Relaxed point defects in AgCuIn2Te4 (I-42m)

Each is one defect in a periodic cell, named by the atoms that it adds and removes. Nearby atoms may have rearranged, and its site needn't be the most stable one. Unless it was free, the lattice is the bulk crystal's, which may come from another functional.

One Te vacancy (Ag6Cu6In12Te23, charge +2), relaxed in r2SCAN+rVV10:
47
Lattice="3.166 -9.4981 -6.2911 3.166 9.4981 -6.2911 9.4981 -3.166 6.2911" pbc="T T T"
In 6.286 -3.148 -9.444
Te 7.897 -1.555 -7.758
Te 4.754 1.577 -7.777
Te 4.848 -4.814 -7.712
Cu 6 -0.308 -6.752
Cu 6.346 -6.335 -6.315
Ag 9.497 -3.24 -6.253
Ag 3.229 -3.104 -6.263
Cu 6.291 6.364 -6.293
Te 4.84 -7.826 -4.887
Te 14.198 -4.815 -4.895
Te 11.204 -1.545 -4.9
Te 4.791 4.844 -4.905
Te 7.837 -4.883 -4.83
Te 4.897 -1.44 -4.816
In 6.317 -9.479 -3.189
In 3.176 -6.344 -3.199
In 6.337 -3.206 -3.171
In 12.682 -3.244 -3.159
In 3.14 0.016 -3.18
In 9.515 -6.345 -3.102
In 9.937 -0.383 -2.756
In 5.981 3.575 -2.777
Te 4.592 -4.637 -1.456
Te 1.671 -1.648 -1.46
Te 11 -10.997 -1.426
Te 8.018 -8.074 -1.446
Te 10.996 -4.655 -1.407
Te 7.92 -1.661 -1.386
Te 4.667 1.599 -1.39
Te 11.027 1.758 -1.43
Te 8.09 4.678 -1.413
Ag 6.618 -6.045 -0.431
Cu 9.54 -9.504 0.024
Cu 9.448 -3.177 -0.004
Ag 0.027 0.018 -0.035
Ag 12.573 -0.006 0.036
Ag 6.333 0.011 0.136
Cu 9.498 3.145 0.078
Te 11.038 -7.983 1.391
Te 4.635 -1.688 1.436
Te 10.94 -1.681 1.447
Te 7.985 -4.679 1.471
Te 8.016 1.667 1.489
In 9.573 -6.331 3.091
In 6.349 -3.109 3.122
In 9.511 0.005 3.187

One Te vacancy (Ag6Cu6In12Te23, charge -2), relaxed in r2SCAN+rVV10:
47
Lattice="3.166 -9.4981 -6.2911 3.166 9.4981 -6.2911 9.4981 -3.166 6.2911" pbc="T T T"
In 6.395 -3.254 -9.464
In 9.519 -0.011 -9.42
In 6.324 3.175 -9.343
Te 4.783 -4.791 -7.696
Te 7.888 -1.565 -7.704
Te 4.733 1.538 -7.67
Cu 6.004 -0.336 -6.595
Cu 6.255 -6.291 -6.218
Ag 9.616 -3.247 -6.228
Cu 12.691 -0.06 -6.217
Cu 6.367 6.277 -6.197
Ag 3.191 9.438 -6.248
Ag 9.622 3.043 -6.079
Te 4.796 -7.83 -4.776
Te 14.163 -4.883 -4.818
Te 7.795 -4.81 -4.798
Te 11.12 -1.466 -4.783
Te 4.841 -1.524 -4.698
Te 4.945 4.725 -4.745
In 9.466 1.029 -4.134
In 6.613 2.445 -3.471
In 9.523 -6.348 -3.179
In 12.622 -3.156 -3.176
In 3.162 0.072 -3.047
In 12.638 3.21 -3.042
In 9.427 6.266 -3.026
In 6.441 -3.144 -2.932
Te 8.164 -1.381 -1.711
Te 10.894 1.633 -1.558
Te 7.88 4.52 -1.532
Te 11.026 -11.03 -1.399
Te 8.065 -8.025 -1.428
Te 10.934 -4.627 -1.426
Te 1.735 -1.703 -1.382
Te 4.741 -4.774 -1.273
Te 4.608 1.721 -1.347
Cu 9.4 -2.981 -0.131
Ag 6.371 -0.052 -0.112
Cu 9.502 3.194 -0.06
Ag 12.623 -6.252 0.046
Ag 12.595 0.159 0.081
Te 10.988 -1.67 1.444
Te 8.021 1.653 1.41
Te 10.994 -7.97 1.517
Te 8.036 -4.562 1.478
Te 4.722 -1.66 1.474
In 9.483 -0.008 3.158

One Te vacancy (Ag6Cu6In12Te23, charge -1, atomic moments summing to 0.7 μB), loosely relaxed in r2SCAN+rVV10:
47
Lattice="3.166 -9.4981 -6.2911 3.166 9.4981 -6.2911 9.4981 -3.166 6.2911" pbc="T T T"
In 6.373 -3.229 -9.464
Te 4.813 -4.806 -7.711
Te 7.891 -1.555 -7.722
Te 4.782 1.562 -7.686
Cu 6.057 -0.29 -6.568
Cu 6.35 -6.285 -6.269
Ag 3.157 -3.108 -6.251
Ag 3.206 9.441 -6.253
Ag 9.564 -3.182 -6.171
Cu 12.692 -0.049 -6.238
Cu 6.365 6.254 -6.235
Ag 9.403 2.845 -5.894
Te 4.863 -7.833 -4.832
Te 14.152 -4.858 -4.829
Te 7.821 -4.822 -4.784
Te 11.144 -1.441 -4.797
Te 4.884 4.744 -4.823
Te 4.877 -1.516 -4.728
In 9.24 0.735 -3.856
In 6.651 2.786 -3.452
In 12.633 -3.14 -3.153
In 6.372 -9.516 -3.14
In 9.503 -6.361 -3.121
In 3.214 -6.326 -3.098
In 3.189 0.073 -3.089
In 12.666 3.199 -3.06
In 9.492 6.3 -3.079
In 6.435 -3.147 -2.953
Te 8.168 -1.389 -1.696
Te 10.901 1.665 -1.539
Te 4.712 1.758 -1.464
Te 7.897 4.635 -1.495
Te 11.038 -11.011 -1.404
Te 7.988 -8.013 -1.359
Te 10.962 -4.634 -1.416
Te 1.756 -1.683 -1.4
Te 4.773 -4.799 -1.274
Cu 9.389 -3.038 -0.114
Ag 6.362 -0.057 -0.124
Cu 9.468 3.209 -0.059
Ag 12.557 0.097 0.051
Te 7.973 -4.671 1.429
Te 4.716 -1.672 1.446
Te 10.958 -1.696 1.439
Te 7.979 1.657 1.424
Te 11.02 -7.987 1.499
In 9.487 0.009 3.144

One In vacancy (Ag6Cu6In11Te24, charge -3), relaxed in r2SCAN+rVV10:
47
Lattice="3.166 -9.4981 -6.2911 3.166 9.4981 -6.2911 9.4981 -3.166 6.2911" pbc="T T T"
In 6.332 -3.166 -9.446
Te 5.014 1.644 -7.93
Te 7.837 -1.475 -7.762
Te 4.833 -4.806 -7.695
Cu 6.232 0.052 -6.385
Ag 3.253 3.069 -6.417
Ag 9.481 -3.148 -6.284
Ag 3.27 -9.413 -6.19
Cu 6.271 -6.396 -6.215
Te 4.867 -1.507 -4.852
Te 7.834 1.481 -4.905
Te 4.828 4.834 -4.888
Te 7.805 -4.816 -4.832
Te 14.158 -4.8 -4.841
Te 11.187 -1.516 -4.833
Te 4.702 -7.655 -4.676
In 6.261 -9.396 -3.278
In 9.51 0.01 -3.16
In 6.332 3.146 -3.191
In 9.466 -6.318 -3.117
In 3.178 -0.036 -3.145
In 6.213 -3.251 -3.021
In 12.756 -3.081 -3.019
Te 4.459 -4.818 -1.644
Te 8.014 -1.674 -1.452
Te 11.032 1.678 -1.468
Te 7.997 4.663 -1.454
Te 10.971 -10.986 -1.39
Te 7.966 -8.01 -1.446
Te 11.021 -4.678 -1.425
Te 1.635 -1.659 -1.442
Te 4.652 1.688 -1.436
Ag 6.24 -6.221 -0.125
Cu 3.23 -3.222 -0.103
Cu 9.514 -3.172 0.026
Ag 6.327 -0.013 0.008
Cu 9.529 3.165 -0.007
Cu 9.514 -9.394 0.073
Ag 12.558 -6.404 0.149
Te 7.983 -4.697 1.429
Te 4.641 -1.699 1.43
Te 11.02 -1.638 1.449
Te 8.006 1.675 1.463
Te 11.121 -8.194 1.624
In 9.609 -6.414 3.017
In 6.358 -3.15 3.131
In 9.502 -0.008 3.195

One In vacancy (Ag6Cu6In11Te24, charge -2, atomic moments summing to 0.7 μB), relaxed in r2SCAN+rVV10:
47
Lattice="3.166 -9.4981 -6.2911 3.166 9.4981 -6.2911 9.4981 -3.166 6.2911" pbc="T T T"
In 6.332 -3.167 -9.459
Te 5.034 1.652 -7.973
Te 7.817 -1.464 -7.758
Te 4.836 -4.8 -7.705
Cu 6.223 0.07 -6.376
Ag 3.267 3.043 -6.424
Ag 9.473 -3.145 -6.291
Ag 3.263 -9.424 -6.205
Cu 6.268 -6.384 -6.223
Te 4.861 -1.5 -4.857
Te 7.834 1.49 -4.897
Te 4.829 4.823 -4.894
Te 7.81 -4.816 -4.83
Te 14.159 -4.799 -4.847
Te 11.184 -1.521 -4.835
Te 4.709 -7.67 -4.701
In 6.262 -9.396 -3.253
In 9.51 0.004 -3.158
In 6.325 3.148 -3.18
In 9.475 -6.318 -3.115
In 3.181 -0.023 -3.144
In 6.226 -3.241 -3.034
In 12.751 -3.094 -3.02
Te 4.453 -4.808 -1.666
Te 11.033 1.663 -1.453
Te 10.969 -10.991 -1.403
Te 7.969 -7.998 -1.422
Te 11.016 -4.675 -1.41
Te 1.654 -1.665 -1.438
Te 8.014 -1.676 -1.445
Te 4.652 1.688 -1.422
Te 7.995 4.658 -1.444
Ag 6.226 -6.211 -0.126
Cu 3.242 -3.224 -0.092
Cu 9.504 -3.174 0.039
Ag 6.331 -0.014 0.006
Cu 9.529 3.159 0
Cu 9.522 -9.405 0.078
Ag 12.568 -6.401 0.139
Te 7.981 -4.704 1.433
Te 4.642 -1.689 1.434
Te 11.021 -1.64 1.448
Te 8.003 1.673 1.464
Te 11.121 -8.178 1.613
In 9.596 -6.418 3.044
In 6.345 -3.161 3.134
In 9.505 -0.005 3.19

One interstitial Te atom (Ag6Cu6In12Te25, charge -2), relaxed in r2SCAN+rVV10:
49
Lattice="3.166 -9.4981 -6.2911 3.166 9.4981 -6.2911 9.4981 -3.166 6.2911" pbc="T T T"
In 6.14 -3.418 -9.499
In 9.478 -0.112 -9.354
Te 4.983 1.442 -7.851
Te 7.785 -1.713 -7.82
Te 5.046 -4.923 -7.458
Ag 3.309 3.101 -6.464
Cu 6.414 -0.113 -6.372
Ag 9.494 -3.308 -6.347
Ag 3.29 -3.139 -6.301
Cu 12.584 -0.158 -6.297
Ag 9.398 3.228 -6.207
Cu 6.586 -6.345 -5.992
Te 14.185 -4.845 -4.879
Te 7.793 1.454 -4.856
Te 4.843 4.826 -4.926
Te 4.945 -7.889 -4.832
Te 11.086 -1.584 -4.822
Te 4.93 -1.511 -4.808
Te 8.072 -4.899 -4.555
In 3.244 -6.325 -3.232
In 6.442 -3.173 -3.162
In 12.684 -3.186 -3.172
In 3.226 -0.014 -3.199
In 6.325 3.187 -3.183
In 9.5 0.003 -3.139
In 9.812 -6.673 -2.803
In 11.878 -8.545 -2.212
Te 8.122 4.762 -1.667
Te 11.156 1.696 -1.607
Te 4.669 -4.638 -1.485
Te 1.696 -1.678 -1.527
Te 4.568 1.749 -1.538
Te 11.005 -11.152 -1.362
Te 11.103 -4.588 -1.363
Te 8.015 -1.609 -1.391
Te 7.83 -8.088 -1.278
Ag 6.238 0.045 -0.155
Cu 9.625 3.212 -0.187
Cu 3.172 -3.146 -0.045
Cu 9.586 -3.069 -0.03
Ag 0.12 -0.063 0.049
Te 7.357 2.39 0.813
Te 11.025 -8.076 1.305
Te 8.069 -4.621 1.307
Te 11.218 -1.749 1.361
Te 4.66 -1.593 1.354
Te 9.651 0.754 1.403
In 9.593 -6.313 2.962
In 6.433 -3.042 2.975

One interstitial Te atom (Ag6Cu6In12Te25, charge -1, atomic moments summing to 0.7 μB), relaxed in r2SCAN+rVV10:
49
Lattice="3.166 -9.4981 -6.2911 3.166 9.4981 -6.2911 9.4981 -3.166 6.2911" pbc="T T T"
In 6.318 -3.239 -9.389
In 9.517 -0.022 -9.373
Te 4.982 1.47 -7.821
Te 5.084 -5.017 -7.678
Te 7.888 -1.592 -7.714
Ag 3.348 -3.273 -6.406
Ag 3.361 3.17 -6.41
Ag 9.569 -3.287 -6.304
Cu 6.398 -0.056 -6.312
Cu 12.64 -0.102 -6.305
Ag 9.431 3.235 -6.204
Ag 3.208 9.397 -6.204
Cu 6.548 -6.378 -6.078
Te 4.907 -7.885 -4.853
Te 4.853 -1.519 -4.875
Te 4.882 4.865 -4.856
Te 14.15 -4.92 -4.82
Te 11.149 -1.535 -4.825
Te 7.815 1.486 -4.825
Te 7.981 -4.864 -4.647
In 3.247 -6.313 -3.216
In 6.359 -3.163 -3.218
In 3.156 -0.049 -3.202
In 12.701 -3.157 -3.15
In 9.51 -0.004 -3.143
In 6.353 3.195 -3.129
In 9.716 -6.533 -2.884
In 11.827 -8.429 -2.264
Te 11.155 1.673 -1.573
Te 8.172 4.736 -1.586
Te 4.689 -4.639 -1.477
Te 1.682 -1.683 -1.468
Te 8.021 -1.7 -1.487
Te 4.583 1.668 -1.545
Te 11.076 -11.076 -1.359
Te 11.132 -4.618 -1.371
Te 7.893 -8.028 -1.287
Ag 6.234 -0.106 -0.208
Cu 9.593 -3.121 -0.058
Cu 9.572 3.062 -0.074
Cu 3.202 -3.156 -0.026
Te 7.224 2.348 0.729
Te 11.038 -8.034 1.343
Te 8.072 -4.601 1.348
Te 11.224 -1.74 1.295
Te 9.359 0.534 1.283
Te 4.672 -1.627 1.423
In 9.582 -6.295 3.008
In 6.476 -3.026 3.057

One interstitial Ag atom (Ag7Cu6In12Te24, charge +1), relaxed in r2SCAN+rVV10:
49
Lattice="3.166 -9.4981 -6.2911 3.166 9.4981 -6.2911 9.4981 -3.166 6.2911" pbc="T T T"
Ag 6.412 -0.092 -12.442
In 6.345 -3.169 -9.448
In 9.421 0 -9.441
Te 4.858 -4.799 -7.698
Te 7.815 -1.503 -7.718
Te 4.827 1.522 -7.748
Cu 6.246 6.244 -6.427
Cu 6.368 -6.327 -6.331
Ag 3.163 -3.153 -6.266
Ag 9.49 -3.136 -6.257
Cu 6.302 0.007 -6.33
Ag 3.171 3.162 -6.28
Ag 9.399 3.246 -6.151
Te 4.854 -7.796 -4.878
Te 7.82 -4.816 -4.86
Te 4.84 -1.49 -4.86
Te 11.18 -1.474 -4.879
Te 7.805 1.458 -4.854
Te 14.131 -4.851 -4.834
Te 4.836 4.816 -4.848
Ag 9.486 -9.504 -3.276
In 3.14 -6.334 -3.183
In 12.658 -3.133 -3.157
In 9.499 -0.013 -3.155
In 9.514 -6.226 -3.133
In 6.34 -3.136 -3.146
In 3.192 0 -3.145
In 6.323 3.13 -3.15
In 9.494 6.231 -3.15
Te 4.672 -4.686 -1.491
Te 1.641 -1.663 -1.485
Te 11.017 1.644 -1.462
Te 11.061 -11.082 -1.419
Te 7.925 -7.91 -1.425
Te 11.02 -4.618 -1.406
Te 7.972 -1.622 -1.419
Te 4.692 1.635 -1.411
Te 7.945 4.664 -1.426
Cu 9.487 -9.501 -0.118
Cu 9.562 3.22 -0.122
Cu 9.484 -3.119 -0.026
Ag 6.329 -0.001 0.139
Te 10.98 -8.023 1.38
Te 8.039 -4.66 1.419
Te 4.575 -1.766 1.432
Te 11.013 -1.677 1.435
Te 8.083 1.737 1.467
In 9.506 -6.371 3.109
In 9.596 -0.006 3.17

One interstitial In atom (Ag6Cu6In13Te24, charge +3), relaxed in r2SCAN+rVV10:
49
Lattice="3.166 -9.4981 -6.2911 3.166 9.4981 -6.2911 9.4981 -3.166 6.2911" pbc="T T T"
In 6.591 -2.912 -9.315
Te 4.798 -4.822 -7.937
Te 4.842 1.504 -7.707
Te 7.991 -1.326 -7.603
Cu 6.225 -6.313 -6.428
Cu 12.59 0.015 -6.263
Ag 9.491 -3.212 -6.245
Cu 6.341 0.053 -6.247
Te 4.796 -7.804 -4.881
Te 7.745 -4.859 -4.937
Te 4.852 -1.534 -4.931
Te 7.852 1.539 -4.851
Te 14.225 -4.797 -4.802
Te 11.137 -1.518 -4.842
Te 4.888 4.903 -4.828
In 6.386 -9.413 -3.21
In 3.149 -6.309 -3.159
In 9.427 -6.262 -3.176
In 6.289 -3.21 -3.188
In 9.395 -0.1 -3.188
In 3.233 -0.048 -3.199
In 12.594 -3.129 -3.088
In 6.338 3.095 -3.093
In 9.461 6.227 -3.147
Te 11.016 1.662 -1.632
Te 8.03 -7.971 -1.462
Te 1.695 -1.66 -1.489
Te 7.93 -1.709 -1.458
Te 4.662 -4.693 -1.445
Te 10.977 -4.691 -1.448
Te 4.612 1.644 -1.441
Te 7.98 4.608 -1.376
Te 10.827 -11.164 -1.268
Ag 12.686 -6.363 -0.077
Cu 9.459 -3.183 -0.064
Cu 3.198 -3.142 -0.065
Ag 6.261 -0.055 -0.062
Ag 6.35 -6.333 -0.035
Ag 0.079 -0.034 -0.027
Ag 12.676 -0.009 -0.037
Cu 9.538 3.097 0.006
Te 11.03 -8.025 1.36
Te 7.999 -4.669 1.409
Te 10.906 -1.71 1.448
Te 4.655 -1.712 1.463
Te 7.935 1.561 1.455
In 11.084 1.56 1.523
In 9.608 -6.289 3.025
In 9.216 -0.267 3.279

One interstitial In atom (Ag6Cu6In13Te24, charge +1), relaxed in r2SCAN+rVV10:
49
Lattice="3.166 -9.4981 -6.2911 3.166 9.4981 -6.2911 9.4981 -3.166 6.2911" pbc="T T T"
In 6.385 -3.113 -9.332
Te 4.91 1.408 -7.802
Te 4.768 -4.824 -7.663
Te 7.917 -1.491 -7.681
Ag 3.292 3.072 -6.461
Cu 6.299 -6.297 -6.279
Ag 9.528 -3.228 -6.278
Cu 6.366 -0.045 -6.285
Cu 12.61 -0.004 -6.297
Te 4.847 -7.845 -4.867
Te 7.793 -4.806 -4.853
Te 4.831 -1.489 -4.855
Te 11.134 -1.509 -4.864
Te 7.815 1.507 -4.888
Te 14.157 -4.759 -4.829
Te 4.907 4.819 -4.835
In 6.349 -9.505 -3.175
In 3.179 -6.341 -3.185
In 9.408 -0.064 -3.22
In 9.459 6.284 -3.182
In 9.41 -6.28 -3.113
In 6.3 -3.159 -3.149
In 12.59 -3.148 -3.139
In 3.193 -0.019 -3.126
In 6.342 3.1 -3.135
Te 11.022 1.665 -1.673
Te 4.662 -4.692 -1.464
Te 7.993 4.629 -1.451
Te 10.893 -11.091 -1.373
Te 7.97 -8.006 -1.439
Te 10.973 -4.664 -1.427
Te 1.669 -1.681 -1.446
Te 7.957 -1.649 -1.441
Te 4.626 1.696 -1.427
Ag 6.325 -6.33 -0.01
Ag 12.639 -6.302 0.046
Cu 3.18 -3.19 -0.046
Cu 9.472 -3.144 -0.045
Ag 0.035 -0.003 -0.019
Ag 6.287 0.012 -0.024
Cu 9.509 3.152 -0.041
Te 10.997 -8.039 1.389
Te 7.985 -4.649 1.388
Te 4.653 -1.691 1.416
In 11.114 1.504 1.383
Te 10.973 -1.734 1.462
Te 7.884 1.686 1.482
In 9.582 -6.266 3.019
In 9.36 -0.089 3.261

One interstitial In atom (Ag6Cu6In13Te24, charge +2, atomic moments summing to 0.7 μB), relaxed in r2SCAN+rVV10:
49
Lattice="3.166 -9.4981 -6.2911 3.166 9.4981 -6.2911 9.4981 -3.166 6.2911" pbc="T T T"
In 6.464 -3.025 -9.307
Te 4.791 -4.828 -7.772
Te 4.893 1.429 -7.774
Te 7.95 -1.427 -7.634
Ag 3.248 3.094 -6.444
Cu 6.279 -6.292 -6.31
Ag 9.528 -3.24 -6.274
Cu 6.362 -0.002 -6.256
Cu 12.598 0.005 -6.277
Te 4.824 -7.827 -4.869
Te 7.782 -4.816 -4.871
Te 4.835 -1.507 -4.884
Te 11.132 -1.521 -4.86
Te 7.836 1.531 -4.877
Te 14.195 -4.786 -4.817
Te 4.876 4.865 -4.838
In 6.358 -9.467 -3.184
In 3.164 -6.327 -3.173
In 6.287 -3.179 -3.154
In 9.396 -0.087 -3.214
In 3.217 -0.009 -3.162
In 9.462 6.262 -3.174
In 9.427 -6.271 -3.134
In 12.593 -3.15 -3.126
In 6.33 3.1 -3.127
Te 11.017 1.659 -1.665
Te 8 -7.993 -1.452
Te 1.68 -1.653 -1.476
Te 4.651 -4.693 -1.447
Te 10.979 -4.672 -1.431
Te 7.941 -1.669 -1.444
Te 4.617 1.689 -1.426
Te 7.999 4.605 -1.427
Te 10.858 -11.125 -1.322
Cu 3.17 -3.162 -0.061
Cu 9.467 -3.154 -0.06
Ag 6.344 -6.327 -0.029
Ag 12.661 -6.331 -0.004
Ag 0.053 -0.014 -0.019
Ag 6.262 -0.017 -0.04
Cu 9.531 3.115 -0.011
Te 11.008 -8.033 1.38
Te 7.998 -4.652 1.393
Te 4.642 -1.704 1.436
In 11.116 1.504 1.409
Te 10.93 -1.703 1.454
Te 7.906 1.621 1.472
In 9.597 -6.268 3.02
In 9.293 -0.155 3.288

Te in place of one Ag atom (Ag5Cu6In12Te25, charge +3), relaxed in r2SCAN+rVV10:
48
Lattice="3.166 -9.4981 -6.2911 3.166 9.4981 -6.2911 9.4981 -3.166 6.2911" pbc="T T T"
In 6.433 -3.217 -9.441
In 9.555 -0.074 -9.391
In 6.237 3.212 -9.382
Te 4.826 -4.77 -7.737
Te 7.792 -1.469 -7.739
Te 4.828 1.463 -7.734
Cu 6.377 -6.268 -6.402
Ag 9.427 -3.173 -6.321
Cu 6.304 -0.009 -6.27
Cu 12.535 0.09 -6.164
Ag 9.503 3.192 -6.215
Cu 6.456 6.246 -6.163
Te 4.827 -1.518 -4.856
Te 11.08 -1.52 -4.863
Te 7.828 1.479 -4.881
Te 4.836 4.768 -4.882
Te 4.974 -7.677 -4.811
Te 14.003 -5.005 -4.832
Te 7.802 -4.848 -4.838
In 3.236 0.051 -3.183
In 6.354 3.128 -3.179
In 12.594 3.108 -3.157
In 9.507 -6.313 -3.142
In 6.337 -3.142 -3.142
In 12.593 -3.104 -3.133
In 9.439 -0.014 -3.144
In 9.481 6.272 -3.147
Te 10.811 -10.757 -1.478
Te 1.88 -1.868 -1.47
Te 7.942 4.677 -1.45
Te 7.973 -7.956 -1.438
Te 4.69 -4.686 -1.447
Te 11.007 -4.67 -1.441
Te 7.988 -1.675 -1.423
Te 11.002 1.59 -1.444
Te 4.702 1.664 -1.433
Cu 9.437 3.1 -0.146
Ag 12.658 -6.306 0.004
Cu 9.499 -3.18 -0.046
Ag 12.653 -0.067 0.008
Te 0.03 -0.002 -0.036
Ag 6.378 0.027 -0.006
Te 11.001 -7.968 1.428
Te 10.975 -1.715 1.44
Te 4.734 -1.646 1.445
Te 8.022 1.694 1.445
Te 8.036 -4.641 1.456
In 9.583 0.043 3.102

Te in place of one Ag atom (Ag5Cu6In12Te25, charge +1), loosely relaxed in r2SCAN+rVV10:
48
Lattice="3.166 -9.4981 -6.2911 3.166 9.4981 -6.2911 9.4981 -3.166 6.2911" pbc="T T T"
In 6.457 -3.257 -9.435
In 6.312 3.201 -9.382
Te 7.858 -1.498 -7.766
Te 4.846 -4.816 -7.73
Te 4.856 1.478 -7.714
Cu 6.43 -6.294 -6.414
Ag 9.504 -3.162 -6.309
Cu 6.367 -0.022 -6.312
Cu 12.516 0.132 -6.26
Ag 3.174 3.145 -6.283
Ag 9.45 3.234 -6.248
Te 15.281 -2.672 -5.696
Te 7.883 -4.867 -4.87
Te 4.904 -1.556 -4.904
Te 11.158 -1.507 -4.869
Te 7.857 1.467 -4.878
Te 4.889 4.806 -4.916
Te 5.044 -7.666 -4.733
Te 13.939 -5.099 -4.699
In 9.559 -6.346 -3.159
In 6.37 -3.203 -3.163
In 3.215 -0.128 -3.172
In 9.495 -0.023 -3.152
In 6.338 3.11 -3.196
In 9.489 6.205 -3.204
In 6.441 -9.582 -3.134
In 12.622 -3.129 -3.099
Te 10.756 -10.762 -1.615
Te 7.93 -7.894 -1.454
Te 7.994 -1.671 -1.45
Te 4.685 1.614 -1.497
Te 11.044 1.628 -1.486
Te 7.961 4.634 -1.459
Te 10.966 -4.661 -1.408
Te 4.672 -4.623 -1.431
Te 1.631 -1.595 -1.422
Cu 3.139 -3.117 -0.077
Cu 9.43 3.045 -0.132
Ag 12.649 -6.322 -0.007
Cu 9.463 -3.156 -0.002
Ag 6.328 -0.015 -0.01
Te 11.02 -8.03 1.41
Te 8.057 -4.71 1.447
Te 4.691 -1.721 1.403
Te 11.058 -1.749 1.41
Te 8.028 1.591 1.444
In 9.645 -0.041 3.086
In 9.602 -6.345 3.159

Te in place of one Cu atom (Ag6Cu5In12Te25, charge +3), relaxed in r2SCAN+rVV10:
48
Lattice="3.166 -9.4981 -6.2911 3.166 9.4981 -6.2911 9.4981 -3.166 6.2911" pbc="T T T"
In 6.221 -3.277 -9.526
Te 8.091 -1.767 -7.924
Te 4.576 1.785 -7.934
Te 4.825 -4.874 -7.727
Cu 6.318 -6.358 -6.3
Te 6.334 -0.014 -6.331
Ag 9.601 -3.27 -6.152
Te 4.82 -7.868 -4.896
Te 7.83 -4.892 -4.867
Te 14.181 -4.816 -4.885
Te 11.189 -1.464 -4.89
Te 4.876 4.849 -4.878
Te 4.6 -1.758 -4.657
Te 8.047 1.71 -4.676
In 6.454 -9.414 -3.25
In 3.271 -6.235 -3.266
In 9.53 -6.35 -3.156
In 12.566 -3.262 -3.236
In 6.465 -3.273 -3.063
In 3.057 0.091 -3.06
In 9.614 -0.098 -3.041
In 6.237 3.254 -3.037
Te 10.985 -11.001 -1.439
Te 8.019 -7.987 -1.443
Te 4.634 -4.636 -1.423
Te 10.946 -4.632 -1.437
Te 1.644 -1.668 -1.423
Te 7.978 -1.633 -1.393
Te 4.671 1.641 -1.395
Te 11 1.7 -1.413
Te 8.043 4.658 -1.429
Ag 12.57 -6.398 -0.149
Ag 6.402 -6.244 -0.119
Cu 9.516 -9.484 -0.043
Cu 9.45 -3.161 0.011
Cu 3.162 -3.119 -0.012
Cu 9.501 3.169 0.034
Ag 6.335 0.014 0.064
Ag 12.562 0.087 0.166
Te 10.968 -7.99 1.413
Te 4.689 -1.697 1.422
Te 10.946 -1.676 1.445
Te 8.014 1.669 1.442
Te 8.001 -4.674 1.454
In 6.351 -3.163 3.146
In 9.503 -6.328 3.15
In 9.457 -0.005 3.153
Ag 9.478 -3.161 6.242

Te in place of one Cu atom (Ag6Cu5In12Te25, charge +1), relaxed in r2SCAN+rVV10:
48
Lattice="3.166 -9.4981 -6.2911 3.166 9.4981 -6.2911 9.4981 -3.166 6.2911" pbc="T T T"
In 6.356 -3.289 -9.581
Te 8.093 -1.719 -7.992
Te 4.483 1.923 -8.043
Te 4.863 -4.822 -7.767
Te 5.67 -0.503 -6.955
Cu 6.321 -6.292 -6.286
Cu 12.613 0.002 -6.317
Ag 9.531 -3.242 -6.191
Ag 9.424 3.073 -6.099
Ag 3.078 3.243 -6.013
Te 4.835 -7.818 -4.878
Te 14.204 -4.818 -4.853
Te 11.088 -1.454 -4.902
Te 4.992 4.768 -4.872
Te 7.829 -4.852 -4.824
Te 7.807 1.352 -4.737
Te 4.531 -1.847 -4.575
In 12.58 -3.184 -3.276
In 6.493 -9.373 -3.242
In 3.301 -6.147 -3.236
In 9.534 -6.327 -3.135
In 9.61 0.09 -3.066
In 6.476 3.141 -3.11
In 6.515 -3.169 -3.018
In 3.164 0.092 -3.009
Te 10.974 -4.598 -1.459
Te 10.993 -10.967 -1.415
Te 7.999 -7.917 -1.399
Te 4.773 -4.667 -1.372
Te 1.691 -1.65 -1.377
Te 8.09 -1.584 -1.364
Te 4.715 1.745 -1.39
Te 8.049 4.712 -1.404
Te 11.073 1.741 -1.343
Ag 12.512 -6.45 -0.193
Ag 12.656 -12.641 -0.018
Cu 3.229 -3.16 -0.026
Cu 9.472 -3.187 0.047
Ag 6.355 0.043 0.016
Cu 9.515 3.212 0.023
Te 10.928 -7.997 1.417
Te 4.723 -1.668 1.418
Te 7.993 -4.695 1.466
Te 10.972 -1.718 1.505
Te 8.031 1.696 1.451
In 9.536 -6.293 3.181
In 6.373 -3.15 3.161
In 9.485 0.008 3.161

Te in place of one In atom (Ag6Cu6In11Te25, charge +1), relaxed in r2SCAN+rVV10:
48
Lattice="3.166 -9.4981 -6.2911 3.166 9.4981 -6.2911 9.4981 -3.166 6.2911" pbc="T T T"
Te 6.307 3.109 -9.457
In 6.332 -3.165 -9.439
In 9.525 -0.044 -9.429
Te 4.846 -4.839 -7.742
Te 7.839 -1.512 -7.729
Te 4.748 1.387 -7.569
Ag 3.213 -3.108 -6.38
Cu 6.38 -6.331 -6.339
Ag 9.504 -3.17 -6.281
Cu 6.359 -0.055 -6.243
Ag 9.506 3.171 -6.238
Cu 6.295 6.352 -6.246
Te 4.946 -7.939 -4.992
Te 7.823 -4.836 -4.85
Te 14.169 -4.834 -4.852
Te 11.18 -1.489 -4.86
Te 4.816 -1.508 -4.824
Te 7.828 1.489 -4.837
Te 4.823 4.818 -4.838
In 9.506 -6.332 -3.16
In 12.648 -3.186 -3.16
In 6.341 -3.168 -3.144
In 3.161 0.025 -3.143
In 9.506 -0.013 -3.148
In 6.348 3.173 -3.137
In 12.643 3.169 -3.148
In 9.499 6.32 -3.122
Te 7.961 -7.962 -1.458
Te 1.676 -1.676 -1.462
Te 10.986 -10.978 -1.428
Te 10.965 -4.642 -1.438
Te 7.989 -1.659 -1.441
Te 4.702 1.646 -1.441
Te 10.998 1.662 -1.442
Te 8.004 4.66 -1.419
Te 4.68 -4.617 -1.332
Cu 9.46 -9.453 -0.032
Cu 9.473 -3.142 -0.001
Ag 6.356 -0.003 0.024
Ag 12.619 0.013 0.041
Cu 9.515 3.166 -0.001
Te 10.943 -7.873 1.286
Te 8 -4.648 1.444
Te 4.692 -1.685 1.434
Te 8.012 1.675 1.438
Te 10.969 -1.67 1.454
In 9.483 0.005 3.151
Ag 9.483 -3.195 6.241
